Relaxed structures from a DFT study of these cases:
- N on Si's site with added H near the interface of SiO2 on Si(001)
- N on Si's site near the interface of SiO2 on Si(001)

They can include metastable forms and reference structures, such as a clean host or a free molecule. Learned potentials proposed many of the starting structures, and made any amorphous part.

A periodic cell (H6NO86Si165, charge +1), relaxed in r2SCAN:
258
Lattice="12.1738 0 0 0 12.1738 0 -0.3008 0.1299 29.8115" pbc="T T T"
O 0.978 8.335 0.011
O 5.99 6.076 0.116
Si 9.377 11.259 0.108
O 3.831 1.393 0.227
Si 2.475 8.956 0.407
Si 2.279 0.93 0.545
O 10.436 10.1 0.482
Si 4.5 5.556 0.642
Si 11.736 7.685 0.631
Si 7.133 10.573 0.633
Si 5.31 1.928 0.707
Si 11.927 3.915 0.737
Si 7.48 6.622 0.677
Si 9.579 3.29 0.897
O 9.891 0.31 1.021
Si 2.342 10.988 1.691
Si 3.535 7.346 1.828
Si 6.134 0.085 1.934
Si 7.225 8.598 1.94
Si 10.923 9.442 1.926
Si 1.131 2.439 1.956
Si 8.433 4.971 2.043
Si 12.117 5.877 1.984
Si 4.839 3.742 2.08
Si 9.678 1.402 2.224
Si 5.345 8.016 3.245
Si 0.531 10.426 3.17
Si 4.195 11.566 3.158
Si 2.935 3.145 3.322
Si 1.78 6.649 3.261
Si 9.059 9.11 3.341
Si 7.822 0.699 3.445
Si 6.661 4.291 3.419
Si 10.267 5.563 3.391
Si 11.598 1.788 3.457
Si 1.142 8.557 4.546
Si 3.559 1.225 4.572
Si 6.013 6.188 4.65
Si 4.779 9.808 4.64
Si 10.895 3.688 4.7
Si 2.379 4.925 4.725
Si 8.468 10.98 4.688
Si -0.033 12.117 4.734
Si 7.223 2.491 4.803
Si 9.675 7.353 4.762
Si 1.792 0.618 6.032
Si 5.343 1.843 6.029
Si 4.217 5.536 6.04
Si 11.54 7.982 6.027
Si 2.948 9.167 5.974
Si 6.625 10.373 6.028
Si 9.085 3.084 6.09
Si 0.538 4.314 6.055
Si 7.826 6.743 6.065
Si 10.282 11.581 6.076
Si 9.698 1.263 7.435
Si 1.154 2.466 7.384
Si 4.783 3.686 7.389
Si 8.458 4.918 7.425
Si -0.057 6.145 7.398
Si 3.582 7.363 7.375
Si 7.254 8.562 7.427
Si 10.895 9.763 7.43
Si 2.368 10.969 7.389
Si 6.008 12.201 7.384
Si 7.838 0.649 8.742
Si 6.619 4.27 8.749
Si 4.18 11.593 8.747
Si 11.522 1.906 8.798
Si 2.965 3.084 8.754
Si 10.298 5.531 8.773
Si 1.772 6.74 8.75
Si 5.411 7.947 8.752
Si 9.089 9.134 8.82
Si 0.538 10.404 8.77
Si -0.069 0.064 10.127
Si 3.571 1.252 10.109
Si 7.243 2.468 10.119
Si 2.373 4.914 10.116
Si 6.044 6.119 10.105
Si 1.123 8.548 10.1
Si 4.838 9.779 10.096
Si 8.456 11.006 10.104
Si 10.943 3.76 10.188
Si 9.72 7.291 10.201
Si 2.945 9.197 11.409
Si 1.746 0.665 11.488
Si 5.403 1.856 11.459
Si 9.07 3.11 11.471
Si 4.208 5.457 11.483
Si 7.848 6.678 11.515
Si 6.626 10.419 11.47
Si 10.264 11.634 11.466
Si 0.629 4.38 11.597
Si 11.57 7.9 11.579
Si 3.824 7.443 12.627
Si 6.004 0.063 12.844
Si 9.668 1.298 12.823
Si 7.217 8.56 12.761
Si 10.828 9.77 12.772
Si 2.329 10.974 12.79
Si 1.18 2.488 12.886
Si 4.808 3.642 12.871
Si 8.452 4.861 12.918
Si 0.149 6.18 13.115
Si 8.994 9.185 14.147
Si 0.525 10.196 14.088
Si 4.128 11.617 14.137
Si 7.837 0.736 14.188
Si 11.486 1.883 14.194
Si 10.36 5.488 14.195
Si 5.413 8.01 14.204
Si 2.971 3.16 14.273
Si 6.579 4.23 14.294
N 1.349 6.595 14.46
Si 2.197 5.213 15.374
Si 9.674 7.35 15.44
Si 1.088 8.186 15.385
Si -0.107 12.108 15.364
Si 5.93 6.154 15.506
Si 4.76 9.825 15.543
Si 8.367 11.048 15.477
Si 3.538 1.168 15.645
Si 10.86 3.671 15.641
Si 7.119 2.379 15.76
Si 7.896 6.58 16.685
Si 2.802 9.203 16.706
Si 10.33 11.361 16.71
Si 4.057 5.71 16.845
Si 11.307 8.34 16.816
Si 6.421 10.935 16.804
Si 1.738 12.206 16.759
Si 8.838 3.538 16.907
Si 0.63 4.291 16.862
Si 5.5 1.055 17.007
O 8.235 5.048 17.149
O 10.889 9.878 17.111
O 2.117 10.639 17.059
H 4.244 4.329 17.39
O 0.396 5.657 17.703
O 1.133 3.172 17.935
O 7.834 7.636 17.921
H 10.133 12.174 17.94
O 1.353 0.599 18.238
O 3.025 8.449 18.156
O 6.839 10.156 18.197
O 9.197 3.094 18.439
O 11.382 7.794 18.351
Si 4.081 7.3 18.639
Si 6.987 8.666 18.83
Si 11.679 6.305 18.879
O 5.5 8.039 18.915
Si 1.596 2.017 18.973
O 10.299 5.489 18.998
Si 4.6 1.336 19.219
O 3.19 2.177 19.239
Si 9.62 4.153 19.606
O 4.315 12.005 19.797
O 3.681 6.701 20.113
O 5.619 2.127 20.196
O 0.372 6.31 20.215
O 7.78 8.802 20.224
O 0.738 2.005 20.343
O 8.346 4.623 20.442
O 10.737 3.436 20.483
H 2.112 11.014 20.582
O 6.034 5.723 20.8
O 10.573 0.877 21.107
O 7.996 1.489 21.093
Si 11.518 2.205 21.145
H 2.373 7.977 21.092
O 8.682 11.148 21.089
Si 3.441 11.393 21.054
Si 4.665 6.357 21.387
Si 6.539 2.03 21.526
Si 7.227 4.926 21.543
Si 8.093 9.707 21.536
Si 9.098 0.433 21.634
Si 0.514 6.941 21.693
O 4.183 10.104 21.686
O 1.694 8.039 21.769
O 6.687 3.519 22.14
O 11.296 7.654 22.071
O 3.33 0.367 22.192
O 5.024 7.71 22.181
O 3.964 5.248 22.325
O 6.697 9.83 22.328
O 9.182 9.056 22.515
O 5.849 1.063 22.636
Si 5.21 9.263 22.595
O 11.778 2.657 22.676
O 0.768 5.677 22.665
O 7.753 5.84 22.771
Si 4.322 1.137 23.206
O 3.891 2.687 23.164
O 9.969 4.593 23.179
Si 10.367 8.25 23.235
O 9.03 0.478 23.251
Si 3.859 4.232 23.585
Si 10.989 3.507 23.815
Si 8.944 5.653 23.855
O 9.705 7.051 24.109
Si 1.061 5.291 24.197
O 11.271 9.154 24.237
O 4.962 9.427 24.194
O 2.443 4.489 24.306
O 11.298 0.242 24.463
Si 9.838 0.919 24.572
O 4.234 0.448 24.675
O 10.064 2.513 24.687
O -0.108 4.295 24.729
O 5.034 4.514 24.671
O 1.689 11.995 24.968
O 1.12 6.647 25.057
O 4.802 7.052 25.126
O 8.391 5.098 25.26
Si 5.427 8.506 25.451
O 7.054 8.501 25.603
Si 0.215 12.162 25.615
Si 11.172 9.382 25.848
Si 3.081 12.277 25.761
O 9.055 0.449 25.884
Si 4.942 5.619 25.854
O 9.579 9.43 26.111
O -0.253 10.757 26.311
Si 1.11 7.375 26.496
O 2.254 8.522 26.508
O 0.311 1.322 26.575
Si 8.062 9.269 26.623
O 2.91 1.398 26.73
Si 7.751 5.075 26.736
O 6.281 5.742 26.741
O 11.858 8.14 26.651
O 3.308 11.007 26.73
O 3.674 5.258 26.77
O 7.449 10.758 26.824
O 4.814 8.971 26.881
O 7.466 3.556 27.191
Si 8.279 12.1 27.179
Si 3.32 9.48 27.254
Si 1.56 1.933 27.458
O 1.752 3.554 27.622
O 1.386 6.215 27.616
O 8.734 5.883 27.749
O 7.276 1.039 27.765
Si 2.48 5.011 27.818
O 8.157 8.475 28.029
Si 7.295 2.52 28.407
O 9.332 11.737 28.356
Si 8.742 7.156 28.785
O 3.024 9.389 28.847
O 1.284 1.217 28.891
H -0.144 4.28 29.14
H 6.032 10.485 29.21
O 5.907 2.619 29.255
O 3.173 5.153 29.282
O 10.271 7.43 29.324
O 8.573 2.799 29.354

A periodic cell (H6NO86Si165, net moment 1 μB), relaxed in r2SCAN:
258
Lattice="12.1738 0 0 0 12.1738 0 -0.3008 0.1299 29.8115" pbc="T T T"
O 0.975 8.334 0.018
O 5.987 6.076 0.12
Si 9.369 11.262 0.116
O 3.827 1.394 0.233
Si 2.472 8.956 0.416
O 10.428 10.104 0.494
Si 2.275 0.931 0.556
Si 11.733 7.687 0.646
Si 7.126 10.573 0.643
Si 5.307 1.926 0.717
Si 4.497 5.557 0.653
Si 7.475 6.621 0.69
Si 11.919 3.916 0.754
Si 9.571 3.292 0.913
O 9.879 0.319 1.019
Si 2.337 10.987 1.7
Si 3.529 7.345 1.838
Si 6.128 0.084 1.947
Si 10.915 9.443 1.939
Si 1.125 2.437 1.97
Si 12.107 5.878 2.001
Si 7.218 8.596 1.951
Si 4.833 3.741 2.089
Si 8.422 4.969 2.059
Si 9.669 1.4 2.236
Si 0.525 10.424 3.183
Si 4.187 11.563 3.172
Si 2.93 3.143 3.336
Si 1.773 6.647 3.275
Si 5.338 8.012 3.259
Si 6.651 4.286 3.438
Si 10.255 5.56 3.41
Si 9.052 9.103 3.356
Si 7.816 0.693 3.461
Si 11.588 1.786 3.472
Si 3.554 1.223 4.588
Si 1.133 8.554 4.563
Si 10.878 3.684 4.721
Si 2.37 4.922 4.74
Si 6.001 6.184 4.667
Si 4.767 9.803 4.656
Si 8.453 10.97 4.705
Si -0.041 12.114 4.747
Si 7.21 2.481 4.82
Si 9.658 7.349 4.785
Si 1.786 0.613 6.044
Si 11.53 7.977 6.043
Si 2.938 9.159 5.994
Si 6.609 10.363 6.049
Si 5.336 1.827 6.055
Si 9.065 3.083 6.115
Si 0.527 4.311 6.071
Si 4.205 5.532 6.06
Si 7.807 6.74 6.09
Si 10.273 11.571 6.085
Si 9.681 1.248 7.443
Si 1.147 2.46 7.395
Si 4.779 3.679 7.405
Si -0.068 6.141 7.418
Si 3.571 7.356 7.402
Si 10.884 9.758 7.446
Si 2.362 10.966 7.405
Si 5.983 12.181 7.42
Si 8.424 4.913 7.457
Si 7.221 8.554 7.458
Si 7.825 0.637 8.76
Si 11.509 1.891 8.796
Si 2.963 3.076 8.763
Si 6.582 4.284 8.8
Si 10.277 5.53 8.784
Si 1.758 6.732 8.776
Si 5.388 7.935 8.802
Si 9.068 9.134 8.824
Si 0.534 10.399 8.78
Si 4.165 11.547 8.796
Si -0.077 0.058 10.136
Si 3.569 1.242 10.113
Si 7.236 2.463 10.131
Si 2.383 4.899 10.132
Si 1.119 8.556 10.12
Si 8.428 10.992 10.127
Si 10.928 3.743 10.178
Si 5.958 6.105 10.192
Si 9.675 7.291 10.206
Si 4.757 9.725 10.183
Si 1.745 0.664 11.491
Si 5.402 1.843 11.468
Si 9.068 3.108 11.48
Si 7.814 6.677 11.533
Si 11.538 7.903 11.546
Si 2.909 9.077 11.532
Si 6.596 10.386 11.486
Si 10.253 11.624 11.473
Si 0.616 4.359 11.564
Si 4.12 5.511 11.598
Si 9.676 1.297 12.829
Si 7.12 8.524 12.806
Si 10.808 9.759 12.783
Si 2.318 10.962 12.777
Si 1.202 2.495 12.89
Si 4.821 3.638 12.866
Si 8.494 4.876 12.926
Si 5.998 12.22 12.851
Si 0.207 6.203 13.009
Si 3.309 7.258 13.023
Si 8.949 9.172 14.128
Si 0.508 10.256 14.085
Si 4.123 11.58 14.141
Si 7.841 0.728 14.187
Si 11.502 1.906 14.192
Si 10.447 5.532 14.185
N 1.734 6.715 14.174
Si 5.272 7.943 14.184
Si 3.025 3.104 14.288
Si 6.604 4.233 14.292
Si 2.352 5.163 15.327
Si 1.151 8.293 15.322
Si 9.694 7.365 15.422
Si -0.097 12.147 15.381
Si 5.958 6.158 15.509
Si 4.774 9.794 15.548
Si 8.379 11.038 15.471
Si 3.565 1.134 15.649
Si 10.901 3.708 15.625
Si 7.146 2.383 15.756
Si 7.925 6.584 16.672
Si 2.815 9.246 16.715
Si 10.344 11.358 16.701
Si 0.697 4.335 16.797
Si 11.35 8.343 16.751
Si 6.435 10.925 16.794
Si 1.755 12.219 16.778
Si 8.875 3.55 16.89
Si 4.14 5.641 16.88
Si 5.528 1.047 17
O 10.937 9.879 17.074
O 2.155 10.675 17.144
O 8.266 5.055 17.153
H 4.375 4.299 17.495
O 0.49 5.665 17.696
O 1.211 3.204 17.866
O 7.857 7.634 17.92
H 10.128 12.132 17.953
O 3.028 8.418 18.13
O 1.345 0.637 18.244
O 6.857 10.156 18.196
O 11.457 7.801 18.29
O 9.243 3.111 18.428
Si 4.099 7.287 18.62
Si 11.744 6.321 18.839
Si 7.001 8.664 18.818
Si 1.62 2.064 18.941
O 5.512 8.041 18.91
O 10.364 5.501 18.96
Si 4.62 1.342 19.203
O 3.212 2.187 19.239
Si 9.65 4.19 19.578
O 4.333 12.017 19.802
O 3.695 6.715 20.111
O 5.633 2.133 20.192
O 0.4 6.344 20.202
O 7.789 8.805 20.221
O 0.745 2.089 20.307
O 8.372 4.687 20.402
O 10.723 3.476 20.512
H 2.126 11.032 20.591
O 6.05 5.739 20.794
O 10.599 0.901 21.09
O 8.012 1.48 21.078
Si 11.531 2.241 21.128
H 2.385 8.003 21.086
O 8.725 11.146 21.091
Si 3.458 11.409 21.053
Si 4.683 6.375 21.378
Si 6.562 2.038 21.511
Si 7.257 4.947 21.517
Si 8.109 9.711 21.527
Si 9.129 0.441 21.62
Si 0.533 6.959 21.683
O 4.192 10.118 21.693
O 1.718 8.051 21.778
O 6.735 3.531 22.11
O 11.315 7.67 22.07
O 3.351 0.381 22.197
O 5.048 7.724 22.18
O 3.987 5.265 22.322
O 6.713 9.855 22.319
O 9.183 9.048 22.517
O 5.872 1.088 22.64
Si 5.229 9.278 22.591
O 11.798 2.666 22.67
O 0.779 5.691 22.654
O 7.774 5.849 22.761
O 9.059 0.496 23.239
Si 4.344 1.154 23.206
O 3.909 2.704 23.165
O 9.976 4.588 23.186
Si 10.377 8.252 23.233
Si 3.877 4.25 23.579
Si 11.009 3.51 23.811
Si 8.954 5.654 23.855
O 9.725 7.048 24.109
Si 1.075 5.305 24.186
O 11.272 9.162 24.238
O 4.984 9.438 24.193
O 2.459 4.507 24.297
O 11.317 0.239 24.461
Si 9.86 0.922 24.568
O 4.249 0.466 24.678
O 10.096 2.514 24.694
O -0.089 4.306 24.721
O 5.048 4.528 24.671
O 1.132 6.66 25.048
O 1.706 11.997 24.971
O 4.803 7.063 25.129
O 8.391 5.106 25.26
Si 5.435 8.515 25.453
O 7.062 8.504 25.61
Si 0.23 12.162 25.616
Si 11.178 9.385 25.85
Si 3.097 12.285 25.763
O 9.073 0.446 25.878
Si 4.948 5.63 25.855
O 9.588 9.431 26.121
O -0.241 10.758 26.312
Si 1.121 7.381 26.491
O 2.262 8.53 26.505
O 0.324 1.322 26.576
O 11.867 8.142 26.648
Si 8.068 9.274 26.633
O 2.92 1.403 26.735
Si 7.754 5.087 26.739
O 6.285 5.758 26.741
O 3.322 11.013 26.732
O 3.682 5.259 26.769
O 7.458 10.765 26.82
O 4.82 8.978 26.883
O 7.462 3.571 27.2
Si 8.291 12.106 27.177
Si 3.326 9.487 27.259
Si 1.568 1.934 27.465
O 1.759 3.556 27.622
O 1.395 6.218 27.607
O 8.737 5.897 27.749
O 7.289 1.053 27.751
Si 2.487 5.013 27.82
O 8.157 8.484 28.04
Si 7.297 2.526 28.413
O 9.332 11.738 28.361
Si 8.74 7.162 28.797
O 3.02 9.391 28.85
O 1.287 1.22 28.895
H -0.152 4.281 29.156
H 6.029 10.487 29.217
O 5.906 2.608 29.257
O 3.176 5.158 29.282
O 10.27 7.436 29.331
O 8.572 2.808 29.36

A periodic cell (H6NO86Si165, charge +1), relaxed in r2SCAN:
258
Lattice="12.1738 0 0 0 12.1738 0 -0.3008 0.1299 29.8115" pbc="T T T"
O 0.986 8.348 0.013
O 6.006 6.093 0.113
Si 9.387 11.271 0.13
O 3.837 1.41 0.231
Si 2.483 8.965 0.41
O 10.449 10.114 0.497
Si 2.288 0.942 0.557
Si 4.516 5.572 0.638
Si 11.746 7.7 0.641
Si 7.142 10.591 0.649
Si 5.315 1.943 0.717
Si 11.938 3.929 0.741
Si 7.49 6.643 0.688
Si 9.589 3.306 0.905
O 9.905 0.329 1.03
Si 2.356 11 1.697
Si 3.548 7.359 1.829
Si 6.142 0.103 1.947
Si 10.938 9.456 1.941
Si 1.141 2.456 1.965
Si 8.445 4.991 2.045
Si 12.13 5.891 1.989
Si 7.234 8.615 1.951
Si 4.848 3.762 2.082
Si 9.688 1.419 2.235
Si 0.547 10.443 3.182
Si 4.205 11.582 3.172
Si 2.946 3.165 3.328
Si 1.794 6.666 3.265
Si 5.353 8.034 3.253
Si 6.672 4.318 3.417
Si 10.279 5.582 3.394
Si 9.071 9.125 3.35
Si 7.832 0.718 3.455
Si 11.606 1.812 3.469
Si 3.572 1.249 4.583
Si 1.16 8.574 4.555
Si 10.9 3.714 4.711
Si 2.395 4.945 4.731
Si 6.023 6.209 4.656
Si 4.79 9.824 4.655
Si 8.477 10.995 4.694
Si -0.018 12.141 4.743
Si 7.234 2.523 4.797
Si 9.689 7.37 4.768
Si 1.804 0.643 6.046
Si 5.363 1.884 6.029
Si 11.557 7.996 6.029
Si 2.961 9.181 5.993
Si 6.639 10.391 6.04
Si 9.084 3.117 6.099
Si 0.552 4.338 6.056
Si 4.229 5.561 6.051
Si 7.839 6.765 6.068
Si 10.294 11.596 6.076
Si 6.03 0.073 7.37
Si 9.705 1.285 7.42
Si 1.172 2.5 7.394
Si 4.8 3.719 7.405
Si 8.445 4.946 7.444
Si -0.038 6.163 7.404
Si 3.594 7.377 7.401
Si 7.266 8.574 7.438
Si 10.915 9.779 7.429
Si 2.385 10.991 7.4
Si 7.856 0.685 8.742
Si 4.213 11.646 8.724
Si 11.528 1.913 8.778
Si 2.978 3.138 8.771
Si 6.605 4.335 8.798
Si 10.312 5.538 8.759
Si 1.777 6.748 8.778
Si 5.428 7.969 8.77
Si 9.114 9.146 8.815
Si 0.556 10.401 8.78
Si -0.054 0.077 10.108
Si 3.579 1.294 10.095
Si 7.251 2.507 10.124
Si 1.166 8.564 10.134
Si 4.864 9.845 10.051
Si 8.489 11.032 10.088
Si 10.935 3.75 10.166
Si 2.381 4.941 10.179
Si 5.97 6.155 10.2
Si 9.744 7.289 10.189
Si 5.39 1.936 11.445
Si 3.038 9.267 11.356
Si 6.659 10.462 11.431
Si 1.75 0.691 11.466
Si 9.088 3.118 11.483
Si 7.87 6.703 11.5
Si 10.3 11.635 11.458
Si 0.603 4.304 11.587
Si 4.11 5.63 11.632
Si 11.6 7.846 11.586
Si 7.304 8.614 12.729
Si 10.907 9.755 12.743
Si 2.357 11.009 12.73
Si 6.006 0.119 12.781
Si 9.688 1.291 12.828
Si 1.143 2.426 12.927
Si 4.741 3.71 12.875
Si 8.44 4.878 12.919
Si 3.591 7.642 12.906
Si 0.115 6.046 13.109
Si 0.631 10.071 14.037
Si 7.804 0.805 14.139
Si 5.52 8.107 14.105
Si 9.054 9.268 14.1
Si 4.16 11.64 14.072
Si 10.367 5.39 14.224
Si 11.479 1.733 14.287
Si 2.955 3.071 14.294
Si 6.549 4.275 14.268
N 1.248 6.316 14.499
Si 1.913 7.981 14.633
Si 9.723 7.375 15.323
Si 2.138 5.037 15.414
Si 5.886 6.234 15.439
Si 8.339 11.129 15.417
Si 4.863 9.885 15.461
Si -0.12 11.861 15.452
Si 3.536 1.106 15.632
Si 7.073 2.432 15.73
Si 10.844 3.581 15.708
Si 7.916 6.571 16.502
Si 2.95 9.15 16.579
Si 4.066 5.602 16.77
Si 6.429 10.998 16.78
Si 10.17 11.377 16.8
Si 1.769 12.093 16.753
Si 8.785 3.543 16.908
Si 5.49 1.085 17.004
Si 0.568 4.284 16.958
O 2.159 10.512 17.03
O 8.275 5.113 17.128
H 4.406 4.232 17.267
Si 9.995 8.316 17.425
O 10.13 9.905 17.585
O 0.272 5.734 17.664
O 8.248 7.864 17.784
H 10.056 0.247 17.853
O 3.258 8.391 18.015
O 1.049 3.207 18.094
O 1.41 0.574 18.207
O 6.833 10.166 18.173
O 9.012 3.047 18.449
Si 4.244 7.19 18.511
O 10.944 7.718 18.569
O 5.786 7.779 18.644
Si 7.102 8.695 18.76
Si 11.559 6.253 18.903
Si 1.601 1.974 18.997
O 10.28 5.305 19.023
Si 4.61 1.341 19.222
O 3.195 2.178 19.251
Si 9.574 3.999 19.64
O 4.325 12.006 19.795
O 3.837 6.732 20.029
O 5.645 2.11 20.205
O 0.336 6.313 20.178
O 7.84 8.776 20.177
O 0.766 1.854 20.38
O 10.718 3.225 20.417
O 8.386 4.532 20.553
H 2.136 10.979 20.57
O 6.102 5.699 20.833
H 2.414 7.897 20.955
Si 3.459 11.375 21.046
O 8.024 1.472 21.139
O 8.656 11.12 21.087
O 10.6 0.75 21.191
Si 11.542 2.078 21.164
Si 4.714 6.337 21.363
Si 6.549 1.998 21.547
Si 8.117 9.665 21.528
Si 7.248 4.877 21.617
Si 9.095 0.38 21.68
Si 0.548 6.927 21.659
O 1.785 7.963 21.68
O 4.221 10.088 21.661
O 11.374 7.696 22.071
O 3.329 0.335 22.195
O 6.671 3.479 22.193
O 5.028 7.681 22.185
O 3.964 5.218 22.252
O 6.719 9.75 22.304
O 9.218 9.016 22.485
O 5.847 1.016 22.633
O 0.774 5.661 22.633
Si 5.217 9.234 22.591
O 11.802 2.629 22.66
O 7.767 5.806 22.834
O 3.902 2.67 23.14
Si 4.321 1.115 23.204
O 10.006 4.583 23.157
Si 10.416 8.248 23.233
O 9.008 0.405 23.295
Si 3.873 4.224 23.538
Si 11.011 3.483 23.794
Si 8.998 5.634 23.876
O 9.766 7.036 24.093
Si 1.074 5.282 24.17
O 11.284 9.175 24.238
O 4.975 9.423 24.184
O 2.464 4.493 24.266
O 11.303 0.234 24.475
Si 9.838 0.899 24.588
O 10.062 2.497 24.646
O 5.052 4.53 24.611
O 4.234 0.445 24.678
O -0.082 4.271 24.704
O 1.124 6.643 25.023
O 1.692 11.994 24.973
O 4.808 7.055 25.119
O 8.488 5.079 25.293
Si 5.438 8.506 25.45
O 7.065 8.51 25.597
Si 0.221 12.162 25.628
Si 4.965 5.61 25.819
Si 3.084 12.274 25.767
O 9.073 0.47 25.919
Si 11.184 9.384 25.854
O 9.591 9.425 26.108
O -0.244 10.756 26.326
Si 1.13 7.369 26.469
O 2.271 8.519 26.48
O 0.32 1.325 26.581
O 11.876 8.131 26.634
Si 8.072 9.274 26.625
O 2.918 1.393 26.736
Si 7.786 5.069 26.745
O 3.71 5.222 26.742
O 6.317 5.736 26.682
O 3.315 11.001 26.728
O 7.463 10.764 26.82
O 4.824 8.972 26.876
O 7.479 3.555 27.198
Si 3.326 9.474 27.249
Si 8.286 12.104 27.202
Si 1.571 1.933 27.468
O 1.773 3.553 27.62
O 1.421 6.208 27.579
O 7.278 1.041 27.784
Si 2.514 5.006 27.801
O 8.739 5.887 27.774
O 8.163 8.478 28.026
Si 7.303 2.525 28.422
O 9.338 11.736 28.373
Si 8.751 7.169 28.8
O 3.023 9.38 28.838
O 1.292 1.222 28.899
H -0.132 4.294 29.144
H 6.051 10.505 29.219
O 5.912 2.632 29.261
O 3.203 5.173 29.261
O 10.282 7.45 29.327
O 8.583 2.807 29.363
